Relaxed structures from a DFT study of the Σ5 (001) twist grain boundary in L12 Al3Sc

They can include metastable forms and reference structures, such as a clean host or a free molecule. Learned potentials proposed many of the starting structures, and made any amorphous part.

One form of the boundary (90 Al and 30 Sc atoms), relaxed in r2SCAN:
120
Lattice="6.4615 -6.4615 -0.0088 6.4615 6.4615 0.0046 3.787 -1.2558 25.2163" pbc="T T T"
Al 7.108 -4.517 0
Al 3.231 -3.231 0
Sc 5.815 -1.923 -0.001
Sc 1.949 -0.641 -0.001
Al 4.525 0.649 0.01
Sc 10.966 0.668 0.004
Sc 7.1 1.949 0.003
Sc 3.231 3.231 0
Al 5.807 4.543 0.002
Al 5.163 -3.877 2.045
Al 3.888 -1.293 2.038
Al 12.902 0.001 2.032
Al 2.585 1.312 2.032
Al 5.169 2.584 2.044
Al 7.755 3.859 2.034
Al 7.754 -2.549 2.088
Al 10.307 -1.292 2.1
Al 6.494 0.005 2.094
Al 9.054 1.263 2.103
Al 7.064 -4.467 3.916
Al 4.575 0.691 3.946
Al 5.761 4.475 3.932
Sc 1.928 -0.64 4.035
Al 9.74 3.179 3.958
Sc 9.628 -3.322 4.212
Sc 5.731 -1.878 4.192
Al 8.401 -0.642 4.175
Sc 11.089 0.586 4.236
Sc 7.163 2.032 4.207
Al 7.642 -5.279 6.311
Al 5.137 -3.837 6.312
Al 7.68 -2.45 6.284
Al 10.193 -1.358 6.298
Al 3.714 0.084 6.327
Al 6.569 0.061 6.276
Al 9.097 1.169 6.29
Al 5.16 2.591 6.307
Al 9.068 4.02 6.333
Al 6.555 5.123 6.321
Sc 9.582 -4.392 8.384
Sc 4.56 -1.849 8.413
Al 1.892 -0.612 8.43
Sc 12.133 0.611 8.392
Sc 7.12 3.181 8.419
Sc 8.359 -0.621 8.573
Al 5.716 0.728 8.649
Al 7.005 -3.253 8.667
Al 10.989 -1.956 8.694
Al 9.69 2.021 8.672
Al 7.698 -5.167 10.509
Al 12.907 -1.263 10.519
Al 3.8 0.044 10.51
Al 9.005 3.94 10.518
Al 5.121 -3.849 10.569
Al 8.995 -2.576 10.576
Al 6.395 -1.259 10.571
Al 10.309 0.031 10.578
Al 7.705 1.339 10.572
Al 5.12 2.61 10.57
Al 8.351 -7.076 12.601
Sc 9.626 -4.507 12.612
Al 7.049 -3.207 12.608
Sc 4.459 -1.89 12.605
Al 10.943 -1.916 12.607
Sc 8.351 -0.615 12.609
Al 5.758 0.686 12.612
Sc 12.243 0.661 12.613
Al 9.653 1.978 12.61
Sc 7.076 3.277 12.607
Al 11.582 -3.84 14.649
Al 8.997 -2.568 14.647
Al 6.392 -1.261 14.641
Al 10.307 0.03 14.648
Al 7.707 1.347 14.642
Al 11.581 2.619 14.649
Al 7.697 -5.17 14.701
Al 12.902 -1.274 14.709
Al 3.795 0.033 14.7
Al 9.004 3.937 14.71
Al 7.012 -3.25 16.547
Al 5.712 0.726 16.525
Al 10.985 -1.958 16.57
Sc 8.342 -0.608 16.646
Al 9.697 2.023 16.552
Sc 9.582 -4.41 16.8
Sc 4.569 -1.84 16.827
Al 14.81 -0.617 16.789
Sc 12.141 0.62 16.806
Sc 7.12 3.162 16.835
Al 10.147 -6.353 18.898
Al 7.634 -5.25 18.886
Al 11.542 -3.82 18.912
Al 7.605 -2.399 18.929
Al 10.132 -1.29 18.943
Al 12.988 -1.314 18.892
Al 6.509 0.129 18.921
Al 9.022 1.22 18.935
Al 11.565 2.608 18.907
Al 9.06 4.049 18.908
Sc 9.539 -3.261 21.012
Sc 5.613 -1.815 20.983
Al 8.301 -0.587 21.044
Sc 10.971 0.649 21.027
Sc 7.074 2.093 21.007
Sc 14.774 -0.59 21.184
Al 10.941 -5.705 21.287
Al 6.962 -4.409 21.261
Al 12.127 -1.92 21.272
Al 9.638 3.237 21.303
Al 7.647 -2.493 23.116
Al 10.208 -1.234 23.125
Al 6.395 0.063 23.119
Al 8.948 1.319 23.131
Al 8.947 -5.089 23.185
Al 11.533 -3.813 23.175
Al 14.117 -2.541 23.186
Al 3.8 -1.231 23.187
Al 12.814 0.063 23.181
Al 11.539 2.647 23.174
Al 12.177 -1.879 25.209

One form of the boundary (105 Al and 35 Sc atoms), relaxed in r2SCAN:
140
Lattice="6.4615 -6.4615 -0.0027 6.4615 6.4615 -0.0083 3.9013 1.2966 29.4179" pbc="T T T"
Al 7.078 -4.551 0.004
Al 3.231 -3.231 0
Sc 5.821 -1.955 0
Sc 1.91 -0.657 0.004
Al 8.384 -0.657 0.003
Al 4.514 0.644 0.001
Sc 10.988 0.644 0
Sc 7.077 1.942 0.004
Sc 3.231 3.231 0
Al 5.82 4.538 0
Al 5.159 -3.914 2.048
Al 7.765 -2.61 2.035
Al 3.858 -1.303 2.044
Al 6.462 0 2.01
Al 9.065 1.304 2.044
Al 5.157 2.61 2.035
Al 7.765 3.915 2.047
Al 10.35 -1.28 2.068
Al 12.923 0 2.102
Al 2.573 1.28 2.068
Sc 5.802 -1.995 3.97
Sc 7.121 1.998 3.967
Sc 9.691 -3.23 4.098
Al 8.403 -0.651 4.076
Al 4.52 0.653 4.076
Al 7.129 -4.541 4.181
Sc 1.955 -0.666 4.188
Sc 10.97 0.665 4.186
Al 9.692 3.23 4.213
Al 5.794 4.541 4.179
Al 6.464 0.005 5.794
Al 5.345 -3.848 6.23
Al 7.698 -2.418 6.202
Al 4.155 -1.248 6.202
Al 8.774 1.254 6.199
Al 5.221 2.423 6.198
Al 7.571 3.846 6.232
Al 10.377 -1.295 6.255
Al 2.548 1.293 6.253
Al 12.923 0 6.396
Sc 10.465 1.129 8.44
Sc 8.92 5.325 8.439
Sc 6.464 -0.006 8.536
Sc 7.636 -3.976 8.59
Al 5.05 -2.561 8.575
Al 9.011 -1.403 8.58
Al 3.916 1.395 8.576
Al 7.873 2.554 8.576
Sc 5.289 3.972 8.591
Al 12.924 -0.002 9.012
Al 9.692 3.227 10.539
Al 9.693 -3.236 10.569
Al 7.073 -1.957 10.578
Al 4.493 -0.631 10.554
Al 8.432 0.624 10.557
Al 5.852 1.948 10.575
Al 10.931 -0.677 10.662
Al 1.995 0.671 10.66
Al 12.214 1.981 10.66
Al 7.172 4.475 10.659
Sc 6.463 -0.005 12.622
Sc 7.749 -3.865 12.666
Al 5.158 -2.581 12.663
Al 9.039 -1.3 12.666
Al 12.923 -0.004 12.655
Al 3.885 1.291 12.664
Sc 10.324 1.287 12.675
Al 7.765 2.573 12.664
Sc 5.174 3.857 12.664
Sc 9.06 5.167 12.675
Al 9.692 -3.238 14.709
Al 7.102 -1.938 14.707
Al 4.529 -0.642 14.705
Al 10.983 -0.649 14.715
Al 8.4 0.642 14.711
Al 14.861 0.642 14.7
Al 5.816 1.933 14.706
Al 12.27 1.926 14.716
Al 9.697 3.222 14.714
Al 7.107 4.522 14.713
Sc 7.739 -3.883 16.747
Sc 6.475 -0.003 16.747
Sc 11.626 -2.573 16.758
Al 9.035 -1.289 16.758
Al 12.914 -0.008 16.758
Al 3.877 1.288 16.767
Sc 10.336 1.289 16.8
Al 7.76 2.583 16.755
Al 11.641 3.865 16.759
Sc 9.05 5.148 16.756
Al 9.627 -3.191 18.762
Al 4.585 -0.697 18.762
Al 10.947 -0.664 18.846
Al 14.804 0.613 18.762
Al 5.869 1.961 18.76
Al 9.726 3.241 18.844
Al 7.107 -1.944 18.883
Al 8.368 0.66 18.865
Al 12.307 1.914 18.867
Al 7.106 4.52 18.853
Al 3.875 1.286 20.409
Sc 11.51 -2.688 20.83
Al 8.926 -1.27 20.846
Al 12.883 -0.112 20.846
Al 7.788 2.687 20.841
Al 11.749 3.844 20.847
Sc 9.164 5.26 20.832
Sc 10.335 1.29 20.886
Sc 7.879 -4.042 20.982
Sc 6.334 0.154 20.981
Al 3.876 1.284 23.026
Al 9.228 -2.562 23.19
Al 11.579 -1.139 23.224
Al 8.025 0.029 23.223
Al 14.252 -0.009 23.169
Al 12.644 2.531 23.219
Al 6.423 2.579 23.167
Al 9.101 3.701 23.22
Al 11.454 5.131 23.192
Al 10.335 1.279 23.628
Al 11.006 -3.258 25.243
Al 7.107 -1.946 25.209
Sc 5.829 0.619 25.236
Sc 14.845 1.949 25.234
Al 9.67 5.825 25.24
Al 12.279 0.631 25.346
Al 8.396 1.935 25.346
Sc 7.108 4.514 25.324
Sc 9.678 -0.714 25.454
Sc 10.997 3.279 25.452
Al 3.876 1.283 27.32
Al 9.034 -2.631 27.374
Al 11.643 -1.326 27.387
Al 7.734 -0.02 27.378
Al 14.226 0.004 27.353
Al 10.338 1.283 27.412
Al 6.449 2.564 27.353
Al 12.941 2.587 27.378
Al 9.034 3.893 27.386
Al 11.641 5.198 27.374

One form of the boundary (105 Al and 35 Sc atoms), relaxed in r2SCAN:
140
Lattice="6.4615 -6.4615 -0.0026 6.4615 6.4615 -0.006 -5.1312 -2.5928 29.4203" pbc="T T T"
Al 5.18 -3.87 -0.005
Al 10.343 -1.289 0.001
Al 0 0 0
Al 6.461 0 0
Al 9.04 1.297 0.004
Al 5.176 2.582 0.005
Al 7.724 3.862 0
Al 3.223 -3.228 2.042
Sc 5.818 -1.923 2.048
Sc 1.937 -0.662 2.044
Al 8.41 -0.639 2.045
Al 4.533 0.643 2.044
Sc 10.969 0.649 2.035
Sc 3.244 3.228 2.033
Al 7.107 -4.523 2.058
Sc 7.109 1.938 2.09
Al 5.805 4.516 2.051
Al 5.114 -3.851 4.049
Al -0.063 -0.045 4.05
Al 2.641 1.264 4.047
Al 7.819 -2.54 4.05
Al 3.876 -1.293 4.139
Al 6.499 -0.015 4.133
Al 7.718 3.892 4.134
Al 10.339 -1.292 4.172
Al 9.077 1.311 4.157
Al 5.138 2.566 4.153
Al 7.109 -4.523 5.697
Al 3.193 -3.125 6.133
Sc 5.934 -2.036 6.117
Al 8.52 -0.619 6.138
Sc 1.821 -0.549 6.119
Al 4.561 0.539 6.128
Al 5.697 4.497 6.131
Sc 7.105 1.94 6.174
Sc 4.652 -5.656 6.271
Sc 3.107 3.068 6.27
Al 7.117 -4.532 8.313
Al 4.568 -3.24 8.454
Al 1.893 -2.108 8.507
Al 8.229 -1.915 8.48
Al -0.459 -0.683 8.477
Al 5.88 -0.484 8.509
Al 3.202 0.638 8.454
Al 9.427 0.675 8.512
Al 4.808 3.18 8.506
Al 7.118 1.929 8.915
Sc 5.163 -5.196 10.522
Al 6.448 -2.611 10.527
Al 10.348 -1.301 10.496
Al 1.323 0.011 10.528
Sc 2.609 2.596 10.521
Al 2.597 -3.879 10.633
Sc 3.885 -1.3 10.609
Al 5.176 1.278 10.633
Sc -0.003 -2.535 10.739
Sc 7.776 -0.067 10.742
Al 7.117 -4.531 12.607
Al 4.543 -3.25 12.64
Al 3.228 0.65 12.639
Al 3.259 -5.834 12.665
Al 8.42 -1.984 12.662
Al 1.96 -1.922 12.673
Al 5.811 -0.679 12.673
Al -0.648 -0.616 12.66
Al 7.116 1.93 12.699
Al 4.514 3.234 12.664
Sc 5.182 -5.175 14.708
Al 2.603 -3.887 14.708
Sc 0.015 -2.576 14.708
Al 6.475 -2.608 14.708
Sc 3.886 -1.3 14.708
Al 10.348 -1.3 14.699
Al 1.297 0.008 14.708
Sc 7.757 -0.025 14.708
Al 5.169 1.286 14.708
Sc 2.591 2.574 14.708
Al 0.656 -4.531 16.717
Al 1.961 -1.921 16.743
Al 5.812 -0.679 16.743
Al 3.258 -5.835 16.752
Al 4.544 -3.251 16.777
Al 8.42 -1.984 16.756
Al -0.648 -0.617 16.755
Al 3.229 0.65 16.776
Al 0.655 1.931 16.809
Al 4.514 3.234 16.751
Sc -0.004 -2.534 18.675
Sc 7.775 -0.066 18.678
Al 2.597 -3.879 18.783
Sc 3.887 -1.3 18.807
Al 5.175 1.278 18.783
Sc 5.163 -5.197 18.895
Al 6.449 -2.611 18.888
Al -2.576 -1.3 18.92
Al 1.324 0.01 18.889
Sc 2.609 2.595 18.894
Al 0.654 -4.529 20.501
Al 2.964 -5.78 20.91
Al -1.655 -3.276 20.904
Al 1.892 -2.116 20.907
Al 8.231 -1.918 20.939
Al -0.457 -0.685 20.936
Al 5.879 -0.493 20.909
Al 4.57 -3.238 20.962
Al 3.204 0.639 20.962
Al 0.655 1.932 21.103
Sc 4.665 -5.669 23.146
Sc 3.12 3.056 23.146
Sc 0.667 -4.54 23.243
Al 2.076 -7.098 23.285
Al 3.211 -3.14 23.288
Sc 5.951 -2.052 23.297
Al -0.748 -1.981 23.278
Sc 1.839 -0.565 23.299
Al 4.579 0.524 23.284
Al 0.663 1.922 23.72
Al -2.567 -1.308 25.244
Al 0.055 -6.493 25.282
Al 2.634 -5.167 25.263
Al -1.305 -3.911 25.26
Al 1.273 -2.586 25.283
Al 3.896 -1.307 25.277
Al 5.131 -3.865 25.369
Al 7.835 -2.555 25.366
Al -0.047 -0.061 25.366
Al 2.658 1.25 25.367
Sc 0.663 -4.539 27.326
Al 1.967 -7.116 27.366
Sc 4.528 -5.829 27.383
Sc -3.197 -3.249 27.381
Al 3.239 -3.244 27.372
Al -0.638 -1.961 27.371
Sc 5.835 -1.939 27.373
Sc 1.954 -0.677 27.368
Al 4.549 0.627 27.374
Al 0.665 1.922 27.359
Al 2.596 -5.183 29.411
Al -1.268 -3.898 29.412
Al -2.571 -1.311 29.415
